Relaxed structures from a DFT study of CNH2 adsorbed on Ir(111)

They can include metastable forms and reference structures, such as a clean host or a free molecule. Learned potentials proposed many of the starting structures, and made any amorphous part.

A slab (CH2Ir96N), relaxed in rev-vdW-DF2 with the first 64 atoms held:
100
Lattice="10.9144 0 0 -5.4572 9.4522 0 0 0 27.5" pbc="T T F"
Ir 1.364 0.788 6
Ir 4.093 0.788 6
Ir 6.822 0.788 6
Ir 9.55 0.788 6
Ir 0 3.151 6
Ir 2.729 3.151 6
Ir 5.457 3.151 6
Ir 8.186 3.151 6
Ir -1.364 5.514 6
Ir 1.364 5.514 6
Ir 4.093 5.514 6
Ir 6.822 5.514 6
Ir -2.729 7.877 6
Ir 0 7.877 6
Ir 2.729 7.877 6
Ir 5.457 7.877 6
Ir 0 0 8.228
Ir 2.729 0 8.228
Ir 5.457 0 8.228
Ir 8.186 0 8.228
Ir -1.364 2.363 8.228
Ir 1.364 2.363 8.228
Ir 4.093 2.363 8.228
Ir 6.822 2.363 8.228
Ir -2.729 4.726 8.228
Ir 0 4.726 8.228
Ir 2.729 4.726 8.228
Ir 5.457 4.726 8.228
Ir -4.093 7.089 8.228
Ir -1.364 7.089 8.228
Ir 1.364 7.089 8.228
Ir 4.093 7.089 8.228
Ir 0 1.575 10.456
Ir 2.729 1.575 10.456
Ir 5.457 1.575 10.456
Ir 8.186 1.575 10.456
Ir -1.364 3.938 10.456
Ir 1.364 3.938 10.456
Ir 4.093 3.938 10.456
Ir 6.822 3.938 10.456
Ir -2.729 6.301 10.456
Ir 0 6.301 10.456
Ir 2.729 6.301 10.456
Ir 5.457 6.301 10.456
Ir -4.093 8.665 10.456
Ir -1.364 8.665 10.456
Ir 1.364 8.665 10.456
Ir 4.093 8.665 10.456
Ir 1.364 0.788 12.684
Ir 4.093 0.788 12.684
Ir 6.822 0.788 12.684
Ir 9.55 0.788 12.684
Ir 0 3.151 12.684
Ir 2.729 3.151 12.684
Ir 5.457 3.151 12.684
Ir 8.186 3.151 12.684
Ir -1.364 5.514 12.684
Ir 1.364 5.514 12.684
Ir 4.093 5.514 12.684
Ir 6.822 5.514 12.684
Ir -2.729 7.877 12.684
Ir 0 7.877 12.684
Ir 2.729 7.877 12.684
Ir 5.457 7.877 12.684
Ir 0.003 -0.001 14.899
Ir -1.36 2.363 14.897
Ir 1.37 2.363 14.908
Ir 4.097 2.356 14.898
Ir 6.822 2.36 14.901
Ir -2.713 4.731 14.909
Ir -0.001 4.728 14.896
Ir 2.732 4.723 14.897
Ir 5.464 4.724 14.897
Ir -4.081 7.092 14.901
Ir -1.362 7.088 14.889
Ir 1.357 7.084 14.904
Ir 4.094 7.085 14.905
Ir -2.73 9.442 14.896
Ir -0.001 9.434 14.914
Ir 2.726 9.447 14.897
Ir 0.009 1.569 17.084
Ir 2.748 1.567 17.084
Ir 5.467 1.571 17.084
Ir 8.196 1.569 17.082
Ir -1.35 3.892 17.08
Ir 1.379 3.932 17.087
Ir 4.108 3.93 17.081
Ir 6.832 3.932 17.084
Ir 2.745 6.29 17.087
Ir 5.473 6.288 17.082
Ir -4.12 8.681 17.08
Ir 1.413 8.674 17.08
Ir 4.104 8.658 17.083
Ir -2.756 6.276 17.15
Ir 0.062 6.263 17.173
Ir -1.359 8.702 17.17
C -1.266 7.112 18.411
N -1.334 7.08 19.76
H -1.974 7.705 20.247
H -0.993 6.265 20.265

A slab (CH2Ir96N), relaxed in rev-vdW-DF2 with the first 64 atoms held:
100
Lattice="10.9144 0 0 -5.4572 9.4522 0 0 0 27.5" pbc="T T F"
Ir 1.364 0.788 6
Ir 4.093 0.788 6
Ir 6.822 0.788 6
Ir 9.55 0.788 6
Ir 0 3.151 6
Ir 2.729 3.151 6
Ir 5.457 3.151 6
Ir 8.186 3.151 6
Ir -1.364 5.514 6
Ir 1.364 5.514 6
Ir 4.093 5.514 6
Ir 6.822 5.514 6
Ir -2.729 7.877 6
Ir 0 7.877 6
Ir 2.729 7.877 6
Ir 5.457 7.877 6
Ir 0 0 8.228
Ir 2.729 0 8.228
Ir 5.457 0 8.228
Ir 8.186 0 8.228
Ir -1.364 2.363 8.228
Ir 1.364 2.363 8.228
Ir 4.093 2.363 8.228
Ir 6.822 2.363 8.228
Ir -2.729 4.726 8.228
Ir 0 4.726 8.228
Ir 2.729 4.726 8.228
Ir 5.457 4.726 8.228
Ir -4.093 7.089 8.228
Ir -1.364 7.089 8.228
Ir 1.364 7.089 8.228
Ir 4.093 7.089 8.228
Ir 0 1.575 10.456
Ir 2.729 1.575 10.456
Ir 5.457 1.575 10.456
Ir 8.186 1.575 10.456
Ir -1.364 3.938 10.456
Ir 1.364 3.938 10.456
Ir 4.093 3.938 10.456
Ir 6.822 3.938 10.456
Ir -2.729 6.301 10.456
Ir 0 6.301 10.456
Ir 2.729 6.301 10.456
Ir 5.457 6.301 10.456
Ir -4.093 8.665 10.456
Ir -1.364 8.665 10.456
Ir 1.364 8.665 10.456
Ir 4.093 8.665 10.456
Ir 1.364 0.788 12.684
Ir 4.093 0.788 12.684
Ir 6.822 0.788 12.684
Ir 9.55 0.788 12.684
Ir 0 3.151 12.684
Ir 2.729 3.151 12.684
Ir 5.457 3.151 12.684
Ir 8.186 3.151 12.684
Ir -1.364 5.514 12.684
Ir 1.364 5.514 12.684
Ir 4.093 5.514 12.684
Ir 6.822 5.514 12.684
Ir -2.729 7.877 12.684
Ir 0 7.877 12.684
Ir 2.729 7.877 12.684
Ir 5.457 7.877 12.684
Ir -0.002 0.003 14.902
Ir 5.465 0.002 14.9
Ir 8.192 0.005 14.903
Ir -1.363 2.362 14.901
Ir 1.361 2.363 14.902
Ir 4.097 2.363 14.902
Ir 6.837 2.359 14.907
Ir -2.717 4.715 14.907
Ir -0.001 4.718 14.903
Ir 2.723 4.729 14.9
Ir 5.466 4.721 14.904
Ir -4.091 7.085 14.902
Ir -1.362 7.082 14.9
Ir 1.361 7.091 14.907
Ir 4.088 7.093 14.9
Ir -2.725 9.45 14.897
Ir 0.057 1.542 17.089
Ir 2.742 1.572 17.081
Ir 5.441 1.565 17.086
Ir 1.38 3.936 17.079
Ir 4.089 3.938 17.082
Ir 6.78 3.962 17.089
Ir -2.728 6.32 17.086
Ir -0.002 6.288 17.085
Ir 2.73 6.301 17.082
Ir 5.456 6.305 17.082
Ir -4.083 8.655 17.081
Ir -1.35 8.656 17.08
Ir 1.375 8.672 17.085
Ir 4.103 8.652 17.079
Ir 8.172 1.558 17.202
Ir -1.356 3.958 17.202
C 8.774 2.811 18.593
N 8.746 2.827 19.913
H 8.29 2.081 20.435
H -1.75 3.596 20.435

A slab (CH2Ir96N), relaxed in rev-vdW-DF2 with the first 64 atoms held:
100
Lattice="10.9144 0 0 -5.4572 9.4522 0 0 0 27.5" pbc="T T F"
Ir 1.364 0.788 6
Ir 4.093 0.788 6
Ir 6.822 0.788 6
Ir 9.55 0.788 6
Ir 0 3.151 6
Ir 2.729 3.151 6
Ir 5.457 3.151 6
Ir 8.186 3.151 6
Ir -1.364 5.514 6
Ir 1.364 5.514 6
Ir 4.093 5.514 6
Ir 6.822 5.514 6
Ir -2.729 7.877 6
Ir 0 7.877 6
Ir 2.729 7.877 6
Ir 5.457 7.877 6
Ir 0 0 8.228
Ir 2.729 0 8.228
Ir 5.457 0 8.228
Ir 8.186 0 8.228
Ir -1.364 2.363 8.228
Ir 1.364 2.363 8.228
Ir 4.093 2.363 8.228
Ir 6.822 2.363 8.228
Ir -2.729 4.726 8.228
Ir 0 4.726 8.228
Ir 2.729 4.726 8.228
Ir 5.457 4.726 8.228
Ir -4.093 7.089 8.228
Ir -1.364 7.089 8.228
Ir 1.364 7.089 8.228
Ir 4.093 7.089 8.228
Ir 0 1.575 10.456
Ir 2.729 1.575 10.456
Ir 5.457 1.575 10.456
Ir 8.186 1.575 10.456
Ir -1.364 3.938 10.456
Ir 1.364 3.938 10.456
Ir 4.093 3.938 10.456
Ir 6.822 3.938 10.456
Ir -2.729 6.301 10.456
Ir 0 6.301 10.456
Ir 2.729 6.301 10.456
Ir 5.457 6.301 10.456
Ir -4.093 8.665 10.456
Ir -1.364 8.665 10.456
Ir 1.364 8.665 10.456
Ir 4.093 8.665 10.456
Ir 1.364 0.788 12.684
Ir 4.093 0.788 12.684
Ir 6.822 0.788 12.684
Ir 9.55 0.788 12.684
Ir 0 3.151 12.684
Ir 2.729 3.151 12.684
Ir 5.457 3.151 12.684
Ir 8.186 3.151 12.684
Ir -1.364 5.514 12.684
Ir 1.364 5.514 12.684
Ir 4.093 5.514 12.684
Ir 6.822 5.514 12.684
Ir -2.729 7.877 12.684
Ir 0 7.877 12.684
Ir 2.729 7.877 12.684
Ir 5.457 7.877 12.684
Ir 2.727 0.001 14.904
Ir 5.457 0 14.889
Ir 1.364 2.363 14.905
Ir 4.091 2.364 14.904
Ir 6.822 2.356 14.902
Ir 9.552 2.357 14.901
Ir -2.727 4.725 14.894
Ir 0.007 4.728 14.901
Ir 2.733 4.726 14.892
Ir 5.453 4.728 14.904
Ir -1.358 7.092 14.902
Ir 1.376 7.089 14.909
Ir 4.092 7.09 14.906
Ir 6.818 7.092 14.904
Ir -5.455 9.449 14.892
Ir 2.735 9.442 14.909
Ir 0.004 1.56 17.082
Ir 2.731 1.574 17.085
Ir 5.464 1.567 17.081
Ir 8.185 1.611 17.087
Ir -1.35 3.93 17.082
Ir 1.38 3.943 17.082
Ir 4.096 3.94 17.078
Ir 6.829 3.932 17.081
Ir -2.72 6.298 17.081
Ir -0.031 6.284 17.087
Ir 5.505 6.274 17.09
Ir -4.093 8.661 17.078
Ir -1.354 8.663 17.081
Ir 2.716 6.277 17.19
Ir 1.345 8.675 17.154
Ir 4.108 8.688 17.19
C 2.884 7.788 18.488
N 2.79 7.842 19.826
H 2.226 7.162 20.33
H 3.104 8.668 20.331

A slab (CH2Ir96N), relaxed in rev-vdW-DF2 with the first 64 atoms held:
100
Lattice="10.9144 0 0 -5.4572 9.4522 0 0 0 27.5" pbc="T T F"
Ir 1.364 0.788 6
Ir 4.093 0.788 6
Ir 6.822 0.788 6
Ir 9.55 0.788 6
Ir 0 3.151 6
Ir 2.729 3.151 6
Ir 5.457 3.151 6
Ir 8.186 3.151 6
Ir -1.364 5.514 6
Ir 1.364 5.514 6
Ir 4.093 5.514 6
Ir 6.822 5.514 6
Ir -2.729 7.877 6
Ir 0 7.877 6
Ir 2.729 7.877 6
Ir 5.457 7.877 6
Ir 0 0 8.228
Ir 2.729 0 8.228
Ir 5.457 0 8.228
Ir 8.186 0 8.228
Ir -1.364 2.363 8.228
Ir 1.364 2.363 8.228
Ir 4.093 2.363 8.228
Ir 6.822 2.363 8.228
Ir -2.729 4.726 8.228
Ir 0 4.726 8.228
Ir 2.729 4.726 8.228
Ir 5.457 4.726 8.228
Ir -4.093 7.089 8.228
Ir -1.364 7.089 8.228
Ir 1.364 7.089 8.228
Ir 4.093 7.089 8.228
Ir 0 1.575 10.456
Ir 2.729 1.575 10.456
Ir 5.457 1.575 10.456
Ir 8.186 1.575 10.456
Ir -1.364 3.938 10.456
Ir 1.364 3.938 10.456
Ir 4.093 3.938 10.456
Ir 6.822 3.938 10.456
Ir -2.729 6.301 10.456
Ir 0 6.301 10.456
Ir 2.729 6.301 10.456
Ir 5.457 6.301 10.456
Ir -4.093 8.665 10.456
Ir -1.364 8.665 10.456
Ir 1.364 8.665 10.456
Ir 4.093 8.665 10.456
Ir 1.364 0.788 12.684
Ir 4.093 0.788 12.684
Ir 6.822 0.788 12.684
Ir 9.55 0.788 12.684
Ir 0 3.151 12.684
Ir 2.729 3.151 12.684
Ir 5.457 3.151 12.684
Ir 8.186 3.151 12.684
Ir -1.364 5.514 12.684
Ir 1.364 5.514 12.684
Ir 4.093 5.514 12.684
Ir 6.822 5.514 12.684
Ir -2.729 7.877 12.684
Ir 0 7.877 12.684
Ir 2.729 7.877 12.684
Ir 5.457 7.877 12.684
Ir 1.368 2.354 14.895
Ir 4.093 2.355 14.899
Ir 6.826 2.354 14.902
Ir 9.553 2.35 14.904
Ir -2.725 4.72 14.892
Ir 0.009 4.725 14.901
Ir 2.734 4.747 14.94
Ir 5.457 4.723 14.901
Ir -4.09 7.087 14.896
Ir -1.358 7.086 14.897
Ir 1.371 7.099 14.908
Ir 4.098 7.096 14.908
Ir -2.726 9.446 14.9
Ir 0.003 9.448 14.893
Ir 2.732 9.438 14.906
Ir 5.458 9.443 14.894
Ir 0.008 1.546 17.077
Ir 2.735 1.557 17.079
Ir 5.47 1.551 17.078
Ir 8.194 1.615 17.082
Ir -1.346 3.922 17.083
Ir 1.367 3.903 17.082
Ir 4.117 3.895 17.084
Ir 6.835 3.924 17.082
Ir -2.714 6.289 17.078
Ir -0.033 6.266 17.081
Ir 5.517 6.263 17.085
Ir -4.084 8.65 17.079
Ir -1.351 8.648 17.08
Ir 2.749 6.179 17.181
Ir 1.316 8.684 17.201
Ir 4.159 8.675 17.195
C 2.734 7.986 18.368
N 2.736 7.005 19.346
H 1.867 6.812 19.85
H 3.605 6.821 19.854
